Relaxed crystal structures

Li6PbBi (P4/mmm), relaxed in r2SCAN+rVV10:
{"group": "P4/mmm", "cell": {"a": 4.607, "c": 6.943}, "sites": [["Li", "1a", 0, 0, 0], ["Li", "1d", 0.5, 0.5, 0.5], ["Li", "4i", 0, 0.5, 0.2487], ["Pb", "1b", 0, 0, 0.5], ["Bi", "1c", 0.5, 0.5, 0]]}

Hf4CuSi3 (Pmm2), relaxed in r2SCAN+rVV10:
{"group": "Pmm2", "cell": {"a": 3.681, "b": 3.705, "c": 9.907}, "sites": [["Hf", "1a", 0, 0, 0], ["Hf", "1b", 0, 0.5, 0.2945], ["Hf", "1c", 0.5, 0, 0.4969], ["Hf", "1d", 0.5, 0.5, 0.7953], ["Cu", "1a", 0, 0, 0.7192], ["Si", "1b", 0, 0.5, 0.5741], ["Si", "1c", 0.5, 0, 0.2259], ["Si", "1d", 0.5, 0.5, 0.0668]]}

Y6Ni2Cu (Immm), relaxed in r2SCAN+rVV10:
{"group": "Immm", "cell": {"a": 9.335, "b": 9.513, "c": 9.686}, "sites": [["Y", "8l", 0, 0.3129, 0.2435], ["Y", "8m", 0.1911, 0, 0.1722], ["Y", "8n", 0.2737, 0.3236, 0], ["Ni", "4g", 0, 0.1565, 0], ["Ni", "4i", 0, 0, 0.3832], ["Cu", "2b", 0, 0.5, 0.5], ["Cu", "2d", 0.5, 0, 0.5]]}

Y6Ni2Cu (P-62m), relaxed in r2SCAN+rVV10:
{"group": "P-62m", "cell": {"a": 7.106, "c": 4.914}, "sites": [["Y", "3f", 0.5947, 0, 0], ["Y", "3g", 0.2758, 0, 0.5], ["Cu", "1a", 0, 0, 0], ["Ni", "2d", "1/3", "2/3", 0.5]]}

Y6CuAg2 (P-62m), relaxed in r2SCAN+rVV10:
{"group": "P-62m", "cell": {"a": 8.503, "c": 3.802}, "sites": [["Y", "3f", 0.5917, 0, 0], ["Y", "3g", 0.2457, 0, 0.5], ["Cu", "1a", 0, 0, 0], ["Ag", "2d", "1/3", "2/3", 0.5]]}

Y6Ni2Cu (Immm), relaxed in PBEsol:
{"group": "Immm", "cell": {"a": 9.226, "b": 9.373, "c": 9.65}, "sites": [["Y", "8l", 0, 0.3126, 0.2434], ["Y", "8m", 0.1914, 0, 0.173], ["Y", "8n", 0.2747, 0.3227, 0], ["Ni", "4g", 0, 0.157, 0], ["Ni", "4i", 0, 0, 0.3815], ["Cu", "2b", 0, 0.5, 0.5], ["Cu", "2d", 0.5, 0, 0.5]]}

Hf2GeSb3 (P-4m2), relaxed in r2SCAN+rVV10:
{"group": "P-4m2", "cell": {"a": 3.927, "c": 8.567}, "sites": [["Hf", "2g", 0, 0.5, 0.2575], ["Ge", "1a", 0, 0, 0], ["Sb", "1b", 0.5, 0.5, 0], ["Sb", "2g", 0, 0.5, 0.614]]}

Ti2NbSi2 (P4/mbm), relaxed in r2SCAN+rVV10:
{"group": "P4/mbm", "cell": {"a": 6.692, "c": 3.406}, "sites": [["Ti", "4g", 0.1732, 0.6732, 0], ["Nb", "2b", 0, 0, 0.5], ["Si", "4h", 0.3744, 0.8744, 0.5]]}
